Relaxed surfaces of Ge2NiCu5 (P4/mmm)

Miller indices refer to the conventional cell with roughly a = 3.6 Å, c = 7.5 Å. A slab's termination, or an adsorbate's site, needn't be the most stable one. Unless it was free, the lattice is the bulk crystal's, which may come from another functional.

A (112) slab (25 Cu, 10 Ge and 5 Ni atoms), relaxed in r2SCAN:
40
Lattice="5.0838 0 0 0 9.0526 0 0 0 22.556" pbc="T T F"
Ge 0 3.118 6.831
Cu 2.542 3.14 7.042
Ge 2.542 7.616 7.028
Cu 1.246 0.82 7.094
Cu 3.838 0.82 7.094
Cu 1.281 5.358 7.103
Cu 3.803 5.358 7.103
Ni 0 7.584 7.281
Ge 2.542 1.694 9.088
Cu 0 1.712 9.159
Cu 1.26 3.923 9.17
Cu 3.823 3.923 9.17
Ge 0 6.171 9.188
Ni 2.542 6.191 9.244
Cu 1.289 8.474 9.227
Cu 3.795 8.474 9.227
Ge 0 0.244 11.278
Cu 2.542 0.244 11.278
Cu 1.267 2.507 11.255
Cu 3.817 2.507 11.255
Ni 0 4.77 11.278
Ge 2.542 4.77 11.278
Cu 1.267 7.034 11.3
Cu 3.817 7.034 11.3
Cu 1.289 1.066 13.329
Cu 3.795 1.066 13.329
Ni 2.542 3.349 13.312
Ge 0 3.369 13.368
Cu 1.26 5.618 13.386
Cu 3.823 5.618 13.386
Cu 0 7.828 13.397
Ge 2.542 7.846 13.468
Ni 0 1.957 15.275
Ge 2.542 1.924 15.528
Cu 1.281 4.182 15.453
Cu 3.803 4.182 15.453
Cu 2.542 6.4 15.514
Cu 1.246 8.72 15.462
Cu 3.838 8.72 15.462
Ge 0 6.422 15.725

A (111) slab (50 Cu, 20 Ge and 10 Ni atoms), relaxed in r2SCAN:
80
Lattice="5.0838 0 0 0 15.8196 0 0 0 26.1753" pbc="T T F"
Ge 2.542 14.761 7.2
Ni 0 14.786 7.387
Cu 1.274 12.679 7.755
Cu 3.809 12.679 7.755
Cu 1.241 4.833 7.907
Cu 3.843 4.833 7.907
Ge 2.542 2.717 8.011
Ge 0 10.527 8.023
Cu 0 2.689 8.178
Cu 2.542 10.594 8.253
Cu 1.303 0.572 8.757
Cu 3.781 0.572 8.757
Cu 1.237 8.476 8.86
Cu 3.847 8.476 8.86
Ge 2.542 6.386 9.334
Ni 0 6.301 9.559
Ge 0 14.148 9.575
Ni 2.542 14.147 9.613
Cu 1.258 11.968 10.124
Cu 3.826 11.968 10.124
Cu 1.279 4.062 10.163
Cu 3.805 4.062 10.163
Ge 0 1.892 10.577
Cu 2.542 1.92 10.577
Ge 2.542 9.819 10.621
Cu 0 9.844 10.671
Cu 1.275 7.667 11.293
Cu 3.809 7.667 11.293
Cu 1.27 15.588 11.275
Cu 3.814 15.588 11.275
Ni 2.542 5.5 11.829
Ge 0 5.452 11.874
Ni 0 13.379 11.936
Ge 2.542 13.35 11.957
Cu 1.277 3.247 12.492
Cu 3.806 3.247 12.492
Cu 1.268 11.186 12.505
Cu 3.815 11.186 12.505
Cu 0 1.096 13.088
Ge 2.542 1.096 13.088
Ge 0 9.006 13.088
Cu 2.542 9.006 13.088
Cu 1.268 6.825 13.67
Cu 3.815 6.825 13.67
Cu 1.277 14.765 13.683
Cu 3.806 14.765 13.683
Ni 0 4.632 14.24
Ge 2.542 4.661 14.219
Ni 2.542 12.512 14.346
Ge 0 12.559 14.301
Cu 1.27 2.424 14.9
Cu 3.814 2.424 14.9
Cu 1.275 10.345 14.883
Cu 3.809 10.345 14.883
Cu 0 8.167 15.504
Ge 0 0.3 15.598
Cu 2.542 0.271 15.598
Ge 2.542 8.193 15.554
Cu 1.279 13.95 16.013
Cu 3.805 13.95 16.013
Cu 1.258 6.043 16.051
Cu 3.826 6.043 16.051
Ge 0 3.864 16.6
Ni 2.542 3.864 16.562
Ni 0 11.71 16.616
Ge 2.542 11.626 16.841
Cu 1.237 9.536 17.316
Cu 3.847 9.536 17.316
Cu 1.303 1.62 17.418
Cu 3.781 1.62 17.418
Cu 2.542 7.417 17.922
Cu 0 15.323 17.998
Ge 0 7.485 18.153
Ge 2.542 15.295 18.164
Cu 1.241 13.179 18.269
Cu 3.843 13.179 18.269
Cu 1.274 5.332 18.421
Cu 3.809 5.332 18.421
Ni 0 3.225 18.789
Ge 2.542 3.251 18.975

A (113) slab (60 Cu, 24 Ge and 12 Ni atoms), relaxed in r2SCAN:
96
Lattice="5.0838 0 0 0 21.378 0 0 0 24.8273" pbc="T T F"
Ge 2.542 1.232 6.992
Cu 0 1.093 7.225
Cu 1.248 3.225 7.633
Cu 3.836 3.225 7.633
Cu 1.307 13.93 7.756
Cu 3.777 13.93 7.756
Ge 2.542 16.085 7.856
Ge 0 5.378 7.966
Ni 0 15.992 8.123
Ni 2.542 5.28 8.221
Cu 1.295 7.495 8.422
Cu 3.789 7.495 8.422
Cu 1.253 18.179 8.379
Cu 3.831 18.179 8.379
Ge 2.542 9.71 8.579
Ge 0 20.34 8.577
Cu 2.542 20.492 8.648
Cu 0 9.736 8.777
Cu 1.281 11.862 9.188
Cu 3.803 11.862 9.188
Cu 1.284 1.226 9.335
Cu 3.8 1.226 9.335
Ge 2.542 3.429 9.802
Ge 0 14.061 9.787
Ni 0 3.421 9.906
Ni 2.542 13.999 9.934
Cu 1.298 16.307 10.206
Cu 3.786 16.307 10.206
Cu 1.247 5.671 10.295
Cu 3.837 5.671 10.295
Ge 0 7.939 10.545
Ge 2.542 18.626 10.487
Cu 2.542 7.917 10.632
Cu 0 18.563 10.602
Cu 1.285 10.116 11.02
Cu 3.798 10.116 11.02
Cu 1.26 20.77 11.002
Cu 3.824 20.77 11.002
Ni 0 12.313 11.506
Ge 0 1.598 11.566
Ni 2.542 1.623 11.567
Ge 2.542 12.262 11.568
Cu 1.266 14.508 12.03
Cu 3.817 14.508 12.03
Cu 1.272 3.835 12.056
Cu 3.812 3.835 12.056
Ge 2.542 6.076 12.448
Ge 0 16.732 12.379
Cu 2.542 16.739 12.368
Cu 0 6.07 12.459
Cu 1.276 8.3 12.798
Cu 3.808 8.3 12.798
Cu 1.27 18.973 12.772
Cu 3.814 18.973 12.772
Ge 0 10.547 13.259
Ni 2.542 10.496 13.322
Ni 0 21.185 13.26
Ge 2.542 21.211 13.261
Cu 1.282 2.039 13.826
Cu 3.802 2.039 13.826
Cu 1.256 12.692 13.807
Cu 3.827 12.692 13.807
Cu 2.542 4.246 14.225
Cu 0 14.891 14.196
Ge 0 4.183 14.34
Ge 2.542 14.87 14.282
Cu 1.295 17.138 14.532
Cu 3.789 17.138 14.532
Cu 1.244 6.502 14.622
Cu 3.84 6.502 14.622
Ni 0 8.809 14.893
Ni 2.542 19.388 14.922
Ge 2.542 8.748 15.041
Ge 0 19.38 15.026
Cu 1.258 0.204 15.492
Cu 3.826 0.204 15.492
Cu 1.261 10.947 15.64
Cu 3.823 10.947 15.64
Cu 2.542 13.072 16.05
Cu 0 2.316 16.179
Ge 0 13.099 16.249
Ge 2.542 2.468 16.251
Cu 1.289 4.63 16.448
Cu 3.795 4.63 16.448
Cu 1.247 15.314 16.405
Cu 3.837 15.314 16.405
Ni 0 17.529 16.606
Ni 2.542 6.817 16.704
Ge 2.542 17.431 16.862
Ge 0 6.723 16.972
Cu 1.235 8.879 17.071
Cu 3.849 8.879 17.071
Cu 1.294 19.584 17.194
Cu 3.79 19.584 17.194
Cu 2.542 0.338 17.602
Ge 0 0.198 17.835

A (110) slab (25 Cu, 10 Ge and 5 Ni atoms), relaxed in r2SCAN:
40
Lattice="5.0838 0 0 0 7.4903 0 0 0 26.8494" pbc="T T F"
Cu 1.246 5.623 7.347
Cu 3.837 5.623 7.347
Ge 2.542 3.643 8.067
Cu 0 3.699 8.268
Ge 2.542 7.474 8.329
Ni 0 7.406 8.572
Cu 1.292 1.879 9.452
Cu 3.792 1.879 9.452
Cu 1.292 5.566 9.758
Cu 3.792 5.566 9.758
Ge 0 3.667 10.809
Cu 2.542 3.674 10.802
Ge 0 0.031 10.926
Ni 2.542 0.029 10.867
Cu 1.274 1.882 12.131
Cu 3.81 1.882 12.131
Cu 1.276 5.606 12.196
Cu 3.808 5.606 12.196
Ni 0 0 13.425
Ge 2.542 0 13.425
Cu 0 3.745 13.425
Ge 2.542 3.745 13.425
Cu 1.276 1.884 14.653
Cu 3.808 1.884 14.653
Cu 1.274 5.608 14.718
Cu 3.81 5.608 14.718
Ge 0 7.459 15.924
Ge 0 3.824 16.041
Cu 2.542 3.817 16.047
Ni 2.542 7.461 15.982
Cu 1.292 1.924 17.092
Cu 3.792 1.924 17.092
Cu 1.292 5.611 17.397
Cu 3.792 5.611 17.397
Ni 0 0.084 18.278
Ge 2.542 0.016 18.52
Cu 0 3.791 18.582
Ge 2.542 3.847 18.782
Cu 1.246 1.867 19.502
Cu 3.837 1.867 19.502
